Relaxed point defects in AgIn5Te8 (P-42m)

Each is one defect in a periodic cell, named by the atoms that it adds and removes. Nearby atoms may have rearranged, and its site needn't be the most stable one. Unless it was free, the lattice is the bulk crystal's, which may come from another functional.

One Te vacancy (Ag4In20Te31, charge +2), loosely relaxed in r2SCAN+rVV10:
55
Lattice="12.4593 0 0 0 12.4593 0 0 0 12.5965" pbc="T T T"
Ag 12.277 5.935 0.206
Ag 5.95 12.315 0.245
Te 10.766 1.499 1.234
Te 1.702 10.557 1.178
Te 4.427 1.906 1.435
Te 1.867 4.41 1.386
Te 8.033 4.553 1.431
Te 7.92 10.693 1.421
Te 4.651 7.905 1.468
Te 10.759 7.909 1.465
In 11.798 3.791 2.328
In 3.87 11.813 2.288
In 9.314 0.016 3.065
In 6.306 3.133 3.075
In 3.045 6.313 3.064
In 0.019 9.411 3.073
In 9.243 6.349 3.186
In 6.341 9.249 3.202
Te 4.887 4.934 4.808
Te 11.064 4.851 4.841
Te 4.856 11.089 4.832
Te 7.626 1.404 4.882
Te 1.369 7.679 4.894
Te 11.104 11.159 4.857
Te 7.637 7.642 5.102
In 9.359 3.119 6.307
In 3.117 9.385 6.295
In 9.428 9.435 6.35
In 3.515 3.51 6.753
Te 4.912 1.323 7.685
Te 11.084 1.356 7.69
Te 1.343 4.887 7.737
Te 4.827 7.625 7.716
Te 11.113 7.596 7.692
Te 1.377 11.086 7.729
Te 7.62 4.782 7.791
Te 7.618 11.095 7.766
In 3.085 0.03 9.521
In 12.404 3.108 9.521
In 9.325 6.298 9.523
In 6.228 9.348 9.539
In 12.442 9.343 9.544
In 9.321 0.056 9.571
In 6.254 3.069 9.621
In 3.081 6.329 9.579
Te 1.722 1.778 11.17
Te 10.603 4.443 11.159
Te 4.537 4.594 11.173
Te 7.927 7.971 11.222
Te 4.401 10.679 11.162
Te 10.735 10.773 11.194
Te 7.749 1.527 11.349
Te 1.441 7.738 11.286
Ag 0.13 12.401 12.449
Ag 6.286 6.21 12.592

One Te vacancy (Ag4In20Te31, charge -2), relaxed in r2SCAN+rVV10:
55
Lattice="12.4593 0 0 0 12.4593 0 0 0 12.5965" pbc="T T T"
Ag 12.278 12.208 0.324
Te 1.758 4.49 1.304
Te 7.983 4.478 1.334
Te 4.592 1.655 1.415
Te 10.794 1.755 1.352
Te 4.592 7.892 1.364
Te 10.834 7.889 1.381
Te 1.814 10.705 1.373
Te 8.01 10.746 1.352
In 9.343 0.058 3.048
In 0.026 3.184 3.037
In 3.1 6.236 3.014
In 9.328 6.241 3.023
In 6.234 9.401 3.018
In 3.095 0.044 3.097
In 6.239 3.172 3.073
In 0 9.367 3.066
Te 1.388 7.593 4.847
Te 7.642 7.688 4.835
Te 11.083 11.113 4.85
Te 1.391 1.476 4.872
Te 7.657 1.452 4.877
Te 11.038 4.845 4.852
Te 4.799 4.874 4.86
Te 4.804 11.046 4.865
In 3.072 9.326 6.33
In 9.377 9.384 6.302
In 9.426 3.086 6.406
In 3.106 3.188 6.394
Te 4.841 1.351 7.61
Te 7.637 4.857 7.695
Te 4.836 7.579 7.678
Te 11.071 7.589 7.654
Te 1.429 11.088 7.696
Te 7.607 11.054 7.721
Te 11.179 1.422 7.796
Te 1.271 4.556 8.003
In 9.346 0.091 9.437
In 6.172 3.087 9.399
In 3.029 6.201 9.448
In 0.02 9.363 9.41
In 6.094 9.402 9.546
In 9.336 6.257 9.56
In 2.8 0.501 9.749
In 0.466 2.552 10.4
Te 7.879 1.735 11.126
Te 4.439 4.448 11.114
Te 10.804 4.558 11.078
Te 1.694 7.964 11.131
Te 10.773 10.804 11.083
Te 4.458 10.949 11.085
Te 7.814 7.94 11.153
Ag 6.192 6.117 12.528
Ag 0.033 6.2 12.506
Ag 6.27 12.43 12.564

One Te vacancy (Ag4In20Te31, charge +1, atomic moments summing to 0.6 μB), loosely relaxed in r2SCAN+rVV10:
55
Lattice="12.4593 0 0 0 12.4593 0 0 0 12.5965" pbc="T T T"
Ag 12.266 5.948 0.196
Ag 5.98 12.297 0.243
Te 1.685 10.561 1.182
Te 10.811 1.495 1.28
Te 1.866 4.41 1.348
Te 4.404 1.884 1.412
Te 8.045 4.558 1.39
Te 4.673 7.976 1.422
Te 10.743 7.901 1.484
Te 7.933 10.688 1.461
In 3.928 11.751 2.25
In 11.797 3.833 2.32
In 6.268 3.171 3.025
In 3.08 6.325 2.991
In 9.307 0.042 3.091
In 0.008 9.418 3.08
In 9.21 6.337 3.191
In 6.338 9.246 3.239
Te 4.926 5.018 4.676
Te 11.037 4.851 4.849
Te 1.379 7.654 4.845
Te 7.579 1.429 4.857
Te 4.838 11.09 4.851
Te 11.111 11.176 4.863
Te 7.651 7.65 5.138
In 9.316 3.117 6.307
In 3.09 9.371 6.283
In 9.455 9.437 6.366
In 3.97 3.93 7.168
Te 4.899 1.257 7.685
Te 11.036 1.356 7.699
Te 1.298 4.852 7.68
Te 4.762 7.606 7.732
Te 11.12 7.573 7.685
Te 1.35 11.051 7.741
Te 7.567 4.725 7.832
Te 7.621 11.083 7.751
In 3.095 0.023 9.489
In 12.414 3.132 9.478
In 9.314 6.266 9.503
In 6.199 9.338 9.514
In 9.301 0.032 9.579
In 6.205 2.929 9.648
In 2.958 6.257 9.557
In 12.433 9.305 9.559
Te 1.704 1.763 11.133
Te 10.606 4.43 11.149
Te 4.532 4.589 11.157
Te 7.925 7.968 11.18
Te 4.397 10.675 11.161
Te 10.732 10.759 11.196
Te 1.457 7.753 11.328
Te 7.785 1.506 11.405
Ag 0.129 12.396 12.433
Ag 6.277 6.219 12.569

One Te vacancy (Ag4In20Te31, charge -1, atomic moments summing to 0.6 μB), relaxed in r2SCAN+rVV10:
55
Lattice="12.4593 0 0 0 12.4593 0 0 0 12.5965" pbc="T T T"
Ag 12.226 12.152 0.43
Te 7.983 4.49 1.342
Te 7.989 10.736 1.333
Te 4.577 1.658 1.411
Te 10.78 1.76 1.382
Te 1.785 4.504 1.371
Te 4.593 7.916 1.377
Te 10.825 7.869 1.378
Te 1.82 10.682 1.387
In 9.334 0.027 3.036
In 9.316 6.247 3.042
In 6.243 9.403 3.04
In 3.102 0.031 3.095
In 6.249 3.15 3.057
In 0.024 3.185 3.061
In 3.128 6.267 3.052
In 0.008 9.332 3.066
Te 11.064 11.078 4.835
Te 7.662 1.442 4.868
Te 1.397 1.46 4.875
Te 4.872 4.891 4.851
Te 11.039 4.864 4.866
Te 1.418 7.625 4.891
Te 7.628 7.679 4.859
Te 4.824 11.071 4.877
In 3.151 3.191 6.294
In 9.35 9.38 6.328
In 9.406 3.106 6.374
In 3.109 9.368 6.364
Te 4.76 1.366 7.69
Te 11.151 1.359 7.697
Te 7.653 4.85 7.741
Te 4.876 7.616 7.707
Te 11.076 7.599 7.677
Te 1.387 11.099 7.715
Te 1.35 4.73 7.793
Te 7.606 11.076 7.756
In 6.168 3.105 9.445
In 9.348 0.104 9.471
In 3.068 6.25 9.465
In 0.004 9.364 9.452
In 9.418 6.187 9.599
In 6.116 9.427 9.601
In 2.722 0.499 9.714
In 0.499 2.687 9.813
Te 10.921 4.376 11.069
Te 4.416 4.468 11.134
Te 10.759 10.811 11.113
Te 4.35 10.962 11.094
Te 7.853 1.716 11.161
Te 1.647 7.926 11.163
Te 7.851 7.897 11.172
Ag -0.001 6.134 12.546
Ag 6.184 6.127 12.555
Ag 6.21 12.39 12.554

One In vacancy (Ag4In19Te32, charge -3), relaxed in r2SCAN+rVV10:
55
Lattice="12.4593 0 0 0 12.4593 0 0 0 12.5965" pbc="T T T"
Ag 6.27 6.239 0.019
Ag 6.279 12.413 0.028
Ag 12.449 12.422 0.023
Te 10.779 1.689 1.41
Te 1.734 4.502 1.38
Te 7.957 4.486 1.38
Te 4.552 7.919 1.403
Te 1.745 10.735 1.384
Te 7.996 10.701 1.438
Te 4.599 1.629 1.464
Te 10.801 7.888 1.456
In 9.328 0.043 3.098
In 2.944 0.123 3.134
In 0.096 3.027 3.109
In 6.109 3.286 3.129
In 3.214 6.143 3.1
In 9.295 6.218 3.086
In 0.013 9.392 3.087
In 6.195 9.367 3.097
Te 11.051 4.815 4.837
Te 1.42 7.635 4.834
Te 7.603 1.47 4.857
Te 7.6 7.634 4.906
Te 4.761 11.087 4.857
Te 11.06 11.092 4.905
Te 1.466 1.543 4.978
Te 4.697 4.775 4.97
In 9.354 3.119 6.313
In 3.113 9.332 6.312
In 9.377 9.317 6.333
Te 4.815 1.418 7.621
Te 1.585 4.643 7.603
Te 11.162 7.533 7.643
Te 11.102 1.396 7.703
Te 4.831 7.581 7.705
Te 7.619 11.068 7.694
Te 7.617 4.8 7.762
Te 1.435 11.072 7.763
In 0.083 3.249 9.447
In 3.227 0.135 9.48
In 9.311 0.068 9.492
In 6.097 3.007 9.48
In 2.974 6.145 9.45
In 9.368 6.242 9.486
In 12.45 9.327 9.489
In 6.161 9.372 9.49
Te 7.91 7.951 11.123
Te 10.738 10.783 11.126
Te 1.631 1.681 11.168
Te 7.895 1.723 11.206
Te 10.756 4.541 11.172
Te 4.547 4.599 11.169
Te 1.689 7.936 11.175
Te 4.513 10.795 11.204
Ag 0.018 6.211 12.589

One interstitial Te atom (Ag4In20Te33, charge -2), loosely relaxed in r2SCAN+rVV10:
57
Lattice="12.4593 0 0 0 12.4593 0 0 0 12.5965" pbc="T T T"
Ag 12.418 0.055 0.004
Te 10.708 1.774 1.332
Te 7.897 4.497 1.273
Te 4.47 7.994 1.324
Te 1.728 10.786 1.28
Te 8.155 10.548 1.419
Te 3.545 2.674 1.642
Te 1.445 4.789 1.586
Te 10.833 7.839 1.569
Te 5.629 0.578 1.926
In 2.936 0.131 3.035
In 6.073 3.296 3.011
In 9.311 0.087 3.052
In 9.16 6.206 3.08
In 6.161 9.377 3.052
In 0 9.529 3.071
In 12.279 3.095 3.187
In 3.139 6.425 3.174
Te 7.313 7.471 4.827
Te 11.212 11.381 4.827
Te 1.087 1.254 4.918
Te 7.632 1.566 4.87
Te 10.942 4.904 4.926
Te 4.973 5.15 4.905
Te 1.316 7.745 4.911
Te 4.667 11.036 4.887
In 9.469 9.22 5.79
In 3.188 3.047 5.873
In 9.329 3.12 6.41
In 3.098 9.343 6.412
Te 7.736 10.955 7.55
Te 1.476 4.757 7.642
Te 4.886 1.346 7.654
Te 11.099 1.395 7.736
Te 4.831 7.581 7.737
Te 11.103 7.59 7.709
Te 7.602 4.869 7.795
Te 1.358 11.083 7.795
In 6.271 9.422 9.39
In 9.267 12.412 9.396
In 3.139 0.109 9.479
In 6.121 3.091 9.485
In 0.007 3.205 9.467
In 3.027 6.216 9.476
In 9.359 6.331 9.516
In 12.361 9.328 9.522
Te 7.961 1.737 11.089
Te 4.485 10.725 11.084
Te 1.639 1.741 11.155
Te 10.688 4.529 11.169
Te 4.499 4.596 11.169
Te 1.696 7.99 11.176
Te 7.868 7.988 11.162
Te 10.719 10.835 11.17
Ag 6.604 12.079 12.111
Ag 12.323 6.355 12.346
Ag 6.193 6.287 12.592

One interstitial Ag atom (Ag5In20Te32, charge +1), relaxed in r2SCAN+rVV10:
57
Lattice="12.4593 0 0 0 12.4593 0 0 0 12.5965" pbc="T T T"
Ag 3.119 3.113 0.022
Ag 6.378 6.305 0.154
Ag 12.384 12.311 0.154
Te 10.775 1.672 1.424
Te 8.023 4.463 1.383
Te 4.557 7.912 1.424
Te 10.733 7.954 1.45
Te 1.765 10.665 1.383
Te 8.009 10.68 1.37
Te 4.764 1.465 1.488
Te 1.495 4.733 1.52
In 12.393 3.099 3.141
In 6.268 3.172 3.093
In 9.323 6.237 3.089
In 3.129 6.294 3.14
In 6.244 9.376 3.069
In 12.45 9.365 3.088
In 3.056 12.421 3.094
In 9.312 12.444 3.07
Te 1.394 1.404 4.889
Te 7.623 1.411 4.881
Te 4.826 4.836 4.888
Te 11.032 4.848 4.913
Te 7.607 7.643 4.887
Te 1.381 7.656 4.912
Te 4.819 11.066 4.881
Te 11.046 11.081 4.887
In 3.13 3.1 6.318
In 9.341 3.107 6.324
In 3.123 9.348 6.323
In 9.353 9.336 6.312
Te 4.889 1.339 7.653
Te 11.103 1.353 7.656
Te 1.403 4.825 7.729
Te 7.618 4.839 7.715
Te 4.876 7.587 7.657
Te 11.105 7.582 7.674
Te 1.389 11.068 7.715
Te 7.623 11.066 7.721
In 9.347 0.03 9.498
In 6.236 3.076 9.467
In 12.372 3.155 9.479
In 3.073 6.317 9.479
In 9.328 6.268 9.5
In 6.2 9.342 9.499
In 12.419 9.36 9.501
In 3.152 12.45 9.469
Te 1.483 1.512 11.088
Te 4.717 4.747 11.087
Te 7.933 1.728 11.177
Te 10.712 4.551 11.187
Te 1.678 7.978 11.187
Te 7.924 7.969 11.167
Te 4.5 10.753 11.179
Te 10.719 10.765 11.168
Ag 6.369 12.318 12.449
Ag 12.335 6.355 12.477

One interstitial In atom (Ag4In21Te32, charge +3), relaxed in r2SCAN+rVV10:
57
Lattice="12.4593 0 0 0 12.4593 0 0 0 12.5965" pbc="T T T"
In 3.066 3.099 0.059
Ag 6.365 6.294 0.258
Ag 12.336 12.272 0.292
Te 10.724 1.673 1.436
Te 8.024 4.439 1.396
Te 4.515 7.913 1.424
Te 1.742 10.613 1.401
Te 7.989 10.66 1.364
Te 4.77 1.399 1.523
Te 10.713 7.918 1.478
Te 1.406 4.774 1.562
In 6.297 3.195 3.144
In 9.291 6.222 3.131
In 6.238 9.348 3.071
In 12.414 9.337 3.126
In 9.299 12.402 3.084
In 12.309 3.039 3.209
In 3.152 6.333 3.203
In 2.98 12.338 3.156
Te 1.365 1.383 4.921
Te 7.597 1.372 4.884
Te 4.803 4.812 4.915
Te 7.567 7.627 4.912
Te 4.815 11.043 4.887
Te 11.022 11.063 4.915
Te 11.007 4.841 4.957
Te 1.351 7.633 4.951
In 3.109 3.075 6.348
In 9.31 3.072 6.344
In 3.113 9.332 6.343
In 9.32 9.317 6.334
Te 4.883 1.292 7.64
Te 11.073 1.321 7.688
Te 1.375 4.807 7.741
Te 7.581 4.815 7.733
Te 4.852 7.558 7.692
Te 11.073 7.563 7.699
Te 1.367 11.052 7.736
Te 7.597 11.046 7.754
In 6.262 2.986 9.446
In 12.297 3.18 9.465
In 9.296 6.25 9.518
In 2.991 6.351 9.474
In 6.2 9.31 9.527
In 12.377 9.344 9.52
In 3.197 12.366 9.45
In 9.323 12.445 9.535
Te 1.432 1.443 11.082
Te 4.721 4.74 11.081
Te 7.928 1.712 11.215
Te 10.654 4.512 11.218
Te 7.89 7.919 11.21
Te 1.651 7.987 11.227
Te 4.469 10.694 11.212
Te 10.719 10.761 11.217
Ag 12.258 6.367 12.397
Ag 6.364 12.268 12.397

One interstitial In atom (Ag4In21Te32, charge +1), relaxed in r2SCAN+rVV10:
57
Lattice="12.4593 0 0 0 12.4593 0 0 0 12.5965" pbc="T T T"
In 3.087 3.14 0.065
Ag 6.377 6.332 0.236
Ag 12.354 12.309 0.237
Te 10.696 1.708 1.327
Te 8.076 4.481 1.318
Te 4.52 7.993 1.326
Te 1.749 10.613 1.319
Te 8.001 10.687 1.425
Te 10.741 7.947 1.529
Te 4.742 1.488 1.626
Te 1.452 4.776 1.643
In 9.345 0.015 3.077
In 6.326 3.367 3.139
In 9.246 6.256 3.128
In 6.214 9.342 3.076
In 12.432 9.443 3.128
In 2.864 12.364 3.14
In 12.268 2.983 3.183
In 3.245 6.421 3.181
Te 7.6 1.452 4.849
Te 4.777 11.088 4.849
Te 1.062 1.163 4.882
Te 11.004 4.847 4.916
Te 5.066 5.169 4.88
Te 7.427 7.529 4.903
Te 1.381 7.685 4.915
Te 11.159 11.262 4.903
In 3.309 2.921 5.761
In 9.421 9.267 6.023
In 9.313 3.108 6.355
In 3.12 9.375 6.354
Te 1.588 4.641 7.609
Te 4.949 1.277 7.693
Te 11.066 1.384 7.734
Te 11.142 7.547 7.672
Te 4.845 7.623 7.735
Te 7.703 10.986 7.666
Te 7.605 4.816 7.804
Te 1.412 11.082 7.804
In 12.408 3.293 9.403
In 2.935 6.281 9.404
In 6.265 2.936 9.481
In 9.381 6.305 9.5
In 12.382 9.306 9.5
In 6.274 9.398 9.5
In 3.292 12.421 9.482
In 9.292 12.416 9.5
Te 1.466 1.492 11.074
Te 4.736 4.761 11.073
Te 7.977 1.699 11.245
Te 10.723 4.54 11.2
Te 7.92 7.941 11.186
Te 1.689 7.966 11.202
Te 4.53 10.711 11.245
Te 10.746 10.767 11.187
Ag 12.302 6.386 12.456
Ag 6.348 12.34 12.497

Te in place of one Ag atom (Ag3In20Te33, charge +3), relaxed in r2SCAN+rVV10:
56
Lattice="12.4593 0 0 0 12.4593 0 0 0 12.5965" pbc="T T T"
Ag 0.04 6.195 0.004
Ag 6.258 12.415 0.003
Te 0.038 12.416 0.056
Te 4.592 1.65 1.411
Te 10.614 1.84 1.352
Te 8.041 4.415 1.363
Te 1.78 4.517 1.375
Te 10.803 7.858 1.413
Te 4.506 7.952 1.44
Te 1.917 10.533 1.406
Te 7.939 10.678 1.375
In 3.158 0.036 3.112
In 6.232 3.128 3.084
In 0.048 3.201 3.069
In 3.083 6.244 3.123
In 9.326 6.221 3.088
In 12.415 9.295 3.114
In 6.213 9.374 3.125
In 9.252 12.41 3.071
Te 1.339 1.379 4.84
Te 11.076 11.118 4.84
Te 7.643 1.413 4.883
Te 4.834 4.843 4.876
Te 11.043 4.808 4.882
Te 7.613 7.624 4.879
Te 1.387 7.656 4.924
Te 4.799 11.07 4.925
In 3.098 3.108 6.268
In 9.35 9.36 6.27
In 9.391 3.064 6.378
In 3.085 9.37 6.402
Te 4.847 1.36 7.643
Te 11.099 7.611 7.645
Te 7.625 4.832 7.699
Te 1.389 4.851 7.687
Te 4.881 7.577 7.654
Te 7.606 11.07 7.687
Te 11.151 1.303 7.764
Te 1.341 11.115 7.822
In 9.267 0.009 9.514
In 3.15 0.068 9.536
In 6.206 3.109 9.459
In 12.448 3.19 9.512
In 9.351 6.248 9.46
In 3.092 6.29 9.468
In 12.392 9.306 9.54
In 6.166 9.366 9.468
Te 4.496 4.545 11.145
Te 7.916 7.964 11.143
Te 7.867 1.709 11.178
Te 1.957 2.046 11.226
Te 10.746 4.584 11.18
Te 1.672 7.935 11.188
Te 10.412 10.5 11.231
Te 4.519 10.786 11.185
Ag 6.24 6.221 12.577

Te in place of one Ag atom (Ag3In20Te33, charge +1), relaxed in r2SCAN+rVV10:
56
Lattice="12.4593 0 0 0 12.4593 0 0 0 12.5965" pbc="T T T"
Ag 0.032 6.179 0.036
Ag 6.174 6.285 0.02
Ag 6.277 12.417 0.038
Te 4.595 1.665 1.427
Te 1.738 4.478 1.433
Te 7.897 4.573 1.368
Te 10.8 7.88 1.422
Te 1.965 10.503 1.384
Te 7.97 10.703 1.434
Te 10.664 1.77 1.47
Te 4.501 7.938 1.503
In 3.102 0.049 3.089
In 9.305 0.045 3.085
In 6.249 3.149 3.093
In 12.392 3.134 3.076
In 3.066 6.208 3.135
In 9.32 6.224 3.09
In 6.233 9.374 3.131
In 12.42 9.366 3.086
Te 1.351 1.399 4.876
Te 7.602 1.424 4.922
Te 4.815 4.832 4.906
Te 11.038 4.852 4.915
Te 7.624 7.635 4.905
Te 1.363 7.674 4.905
Te 4.786 11.089 4.903
Te 11.052 11.101 4.88
In 3.114 3.08 6.309
In 9.363 3.099 6.347
In 9.374 9.336 6.311
In 3.088 9.37 6.35
Te 4.865 7.596 7.645
Te 4.885 1.354 7.671
Te 7.623 4.832 7.747
Te 1.384 4.852 7.686
Te 11.1 7.565 7.674
Te 7.611 11.076 7.681
Te 11.12 1.345 7.761
Te 1.356 11.097 7.78
In 3.131 0.031 9.532
In 9.249 0.05 9.523
In 6.186 3.118 9.511
In 12.415 3.214 9.529
In 3.091 6.288 9.464
In 9.335 6.267 9.517
In 12.42 9.322 9.53
In 6.176 9.37 9.461
Te 1.954 2.026 11.142
Te 10.432 10.513 11.137
Te 7.879 1.738 11.225
Te 4.497 4.602 11.16
Te 10.714 4.571 11.229
Te 1.664 7.912 11.19
Te 7.855 7.962 11.162
Te 4.545 10.786 11.188
Te 0.457 12.007 11.969

Te in place of one Ag atom (Ag3In20Te33, charge +2, atomic moments summing to 0.6 μB), relaxed in r2SCAN+rVV10:
56
Lattice="12.4593 0 0 0 12.4593 0 0 0 12.5965" pbc="T T T"
Ag 0.032 6.2 0.018
Ag 6.241 6.215 -0.001
Ag 6.258 12.427 0.018
Te 4.571 1.654 1.421
Te 10.668 1.791 1.383
Te 1.755 4.507 1.399
Te 7.995 4.459 1.37
Te 10.798 7.881 1.419
Te 7.95 10.703 1.4
Te 4.556 7.903 1.465
Te 1.967 10.486 1.475
In 3.136 0.044 3.134
In 9.296 0.009 3.059
In 6.227 3.133 3.081
In 12.449 3.163 3.059
In 3.081 6.231 3.126
In 9.319 6.227 3.081
In 12.408 9.316 3.132
In 6.226 9.379 3.127
Te 1.34 1.4 4.869
Te 7.627 1.414 4.885
Te 4.83 4.84 4.888
Te 11.039 4.829 4.884
Te 1.382 7.649 4.931
Te 7.615 7.628 4.888
Te 4.805 11.075 4.934
Te 11.057 11.115 4.867
In 3.104 3.11 6.289
In 9.362 3.093 6.347
In 9.346 9.352 6.289
In 3.081 9.373 6.388
Te 4.874 1.374 7.648
Te 11.084 7.584 7.648
Te 11.12 1.334 7.744
Te 7.618 4.84 7.723
Te 1.387 4.86 7.698
Te 4.864 7.591 7.666
Te 7.597 11.067 7.699
Te 1.345 11.112 7.817
In 3.156 0.073 9.521
In 9.248 0.052 9.506
In 6.189 3.132 9.494
In 12.404 3.207 9.505
In 3.089 6.295 9.49
In 9.326 6.269 9.494
In 12.384 9.301 9.519
In 6.159 9.367 9.489
Te 7.866 1.732 11.203
Te 1.91 2.022 11.171
Te 4.49 4.574 11.168
Te 10.727 4.593 11.202
Te 1.657 7.947 11.194
Te 7.881 7.967 11.167
Te 10.434 10.545 11.172
Te 4.51 10.801 11.196
Te 0.368 12.087 12.206

Te in place of one In atom (Ag4In19Te33, charge +1), relaxed in r2SCAN+rVV10:
56
Lattice="12.4593 0 0 0 12.4593 0 0 0 12.5965" pbc="T T T"
Ag 6.131 12.32 0.066
Ag 12.425 0.302 0.35
Te 10.165 1.822 0.979
Te 1.688 4.373 1.195
Te 7.883 10.578 1.342
Te 7.944 4.582 1.42
Te 10.822 7.868 1.436
Te 1.755 10.867 1.425
Te 4.563 1.648 1.48
Te 4.448 7.851 1.451
Te 0.015 2.416 2.529
In 9.127 12.456 2.949
In 0.004 9.41 3.044
In 6.205 3.179 3.097
In 2.945 6.128 3.059
In 6.219 9.21 3.11
In 9.498 6.157 3.17
In 3.209 12.456 3.242
Te 11.012 11.21 4.736
Te 11.245 4.639 4.795
Te 7.61 1.455 4.876
Te 4.777 4.905 4.865
Te 7.728 7.598 4.918
Te 1.336 7.665 4.866
Te 4.925 10.962 4.944
Te 1.558 1.343 5.093
In 9.422 3.128 6.29
In 3.125 9.299 6.333
In 9.394 9.433 6.266
In 3.18 3.161 6.398
Te 4.897 1.371 7.734
Te 11.118 1.351 7.715
Te 7.621 4.811 7.701
Te 4.891 7.576 7.715
Te 11.126 7.669 7.664
Te 1.37 11.044 7.717
Te 1.425 4.904 7.76
Te 7.705 11.116 7.782
In 9.309 6.325 9.427
In 3.082 0.035 9.494
In 6.195 3.145 9.537
In 12.435 3.167 9.49
In 6.204 9.395 9.505
In 9.401 0.061 9.595
In 3.126 6.295 9.571
In 12.456 9.384 9.58
Te 10.693 4.602 11.097
Te 7.78 1.616 11.231
Te 1.679 1.751 11.161
Te 4.571 4.62 11.25
Te 7.986 8.045 11.159
Te 4.435 10.744 11.157
Te 1.667 7.94 11.26
Te 10.892 10.928 11.353
Ag 12.454 6.178 12.566
Ag 6.284 6.382 12.575

Ag in place of one Te atom (Ag5In20Te31, charge +1), relaxed in r2SCAN+rVV10:
56
Lattice="12.4593 0 0 0 12.4593 0 0 0 12.5965" pbc="T T T"
Ag 6.231 6.177 0.014
Ag 0.145 0.017 0.121
Te 4.523 1.56 1.292
Te 10.814 1.704 1.324
Te 1.641 4.521 1.317
Te 7.991 4.459 1.3
Te 1.793 10.662 1.344
Te 7.992 10.672 1.327
Te 4.561 7.899 1.373
Te 10.764 7.898 1.4
In 6.199 3.141 2.964
In 3.12 6.222 3.038
In 9.29 6.222 3.043
In 6.219 9.385 3.046
In 9.368 12.434 2.981
In 12.419 3.135 3.059
In 12.449 9.338 3.057
In 3.044 12.442 3.066
Te 1.358 1.415 4.845
Te 7.683 1.431 4.772
Te 4.817 4.789 4.835
Te 11.071 11.086 4.848
Te 11.05 4.861 4.854
Te 1.432 7.659 4.89
Te 7.602 7.653 4.858
Te 4.821 11.112 4.852
In 3.093 3.104 6.309
In 9.419 3.081 6.338
In 9.342 9.362 6.285
In 3.1 9.443 6.376
Te 7.639 4.813 7.699
Te 4.858 7.62 7.661
Te 11.108 7.618 7.651
Te 7.629 11.097 7.719
Te 4.68 1.306 7.791
Te 11.198 1.379 7.77
Te 1.333 4.718 7.81
Te 1.397 11.186 7.839
In 6.198 3.07 9.426
In 3.051 6.299 9.43
In 9.362 0.061 9.487
In 9.404 6.206 9.502
In 6.161 9.415 9.516
In 12.42 9.38 9.485
In 0.382 2.858 9.847
In 2.824 0.387 9.882
Te 10.754 4.351 11.128
Te 4.465 4.525 11.09
Te 7.879 7.906 11.132
Te 7.814 1.648 11.164
Te 1.584 7.877 11.168
Te 4.335 10.775 11.163
Te 10.845 10.904 11.187
Ag 2.504 2.45 11.812
Ag 12.297 6.166 12.498
Ag 6.218 12.256 12.512

Ag in place of one Te atom (Ag5In20Te31, charge -1), relaxed in r2SCAN+rVV10:
56
Lattice="12.4593 0 0 0 12.4593 0 0 0 12.5965" pbc="T T T"
Ag 6.21 6.14 0.034
Te 1.673 10.873 1.227
Te 10.96 1.531 1.29
Te 1.688 4.479 1.332
Te 4.577 1.57 1.363
Te 7.959 4.422 1.368
Te 4.527 7.87 1.388
Te 10.778 7.883 1.372
Te 8.018 10.69 1.365
In 9.34 0.047 3.011
In 12.408 3.104 3.022
In 9.309 6.221 3.034
In 6.206 9.378 3.014
In 12.41 9.47 2.956
In 6.158 3.167 3.073
In 3.056 6.225 3.059
In 3.032 12.45 3.057
Te 7.625 1.419 4.847
Te 11.042 4.823 4.843
Te 1.337 7.713 4.786
Te 7.611 7.656 4.84
Te 4.782 11.058 4.836
Te 1.357 1.416 4.86
Te 4.709 4.797 4.908
Te 11.062 11.117 4.866
In 3.033 9.38 6.329
In 9.37 9.357 6.264
In 3.05 3.063 6.434
In 9.395 3.068 6.359
Te 4.779 7.547 7.63
Te 11.1 7.6 7.648
Te 4.76 1.25 7.722
Te 7.595 4.814 7.672
Te 7.623 11.021 7.729
Te 11.144 1.428 7.83
Te 1.478 11.138 7.832
Te 1.221 4.547 7.99
In 6.18 3.018 9.382
In 2.973 6.218 9.428
In 12.443 9.38 9.448
In 9.334 0.032 9.479
In 9.325 6.247 9.463
In 6.141 9.297 9.484
In 2.937 0.238 10.017
In 0.143 2.8 10.286
Te 7.868 1.706 11.146
Te 4.46 4.469 11.081
Te 7.849 7.877 11.136
Te 10.614 4.602 11.214
Te 1.645 7.932 11.151
Te 4.566 10.667 11.218
Te 10.996 11.029 11.191
Ag 2.562 2.435 11.796
Ag 0.531 0.467 11.923
Ag 12.443 6.195 12.522
Ag 6.302 12.351 12.538

Ag in place of one Te atom (Ag5In20Te31, charge -3), relaxed in r2SCAN+rVV10:
56
Lattice="12.4593 0 0 0 12.4593 0 0 0 12.5965" pbc="T T T"
Ag 6.194 6.118 0.044
Te 4.485 1.603 1.278
Te 1.693 4.508 1.272
Te 10.738 8.009 1.301
Te 7.972 10.684 1.31
Te 1.707 10.848 1.338
Te 10.925 1.542 1.414
Te 7.966 4.441 1.43
Te 4.529 7.859 1.44
In 9.157 0.085 3.042
In 6.088 3.143 3.043
In 12.371 3.26 3.033
In 9.364 6.304 3.012
In 6.186 9.439 3.025
In 12.361 9.477 3.013
In 3.035 0.068 3.102
In 2.971 6.238 3.069
Te 7.191 1.197 4.743
Te 11.216 5.146 4.778
Te 1.223 7.649 4.822
Te 7.611 7.702 4.833
Te 1.317 1.51 4.859
Te 4.676 4.825 4.889
Te 4.824 11.151 4.863
Te 10.976 11.172 4.874
In 9.714 2.683 5.848
In 3.075 9.322 6.192
In 9.353 9.379 6.304
In 3.028 3.115 6.459
Te 7.806 4.578 7.491
Te 4.837 7.51 7.634
Te 4.745 1.283 7.713
Te 11.069 7.626 7.702
Te 1.513 11.081 7.766
Te 7.679 11.066 7.822
Te 11.354 1.416 8.11
Te 1.223 4.543 8.083
In 6.277 3.061 9.289
In 9.271 6.071 9.372
In 3.031 6.225 9.428
In 6.142 9.269 9.49
In 0.02 9.418 9.452
In 9.45 0.056 9.581
In 2.872 0.246 9.941
In 0.126 2.689 10.426
Te 4.504 4.43 11.049
Te 7.859 7.774 11.075
Te 1.684 7.944 11.139
Te 7.849 1.711 11.156
Te 4.548 10.694 11.168
Te 10.656 4.626 11.252
Te 11.024 10.952 11.299
Ag 2.545 2.401 11.78
Ag 0.51 0.426 12.154
Ag 6.254 12.372 12.535
Ag 12.436 6.286 12.557
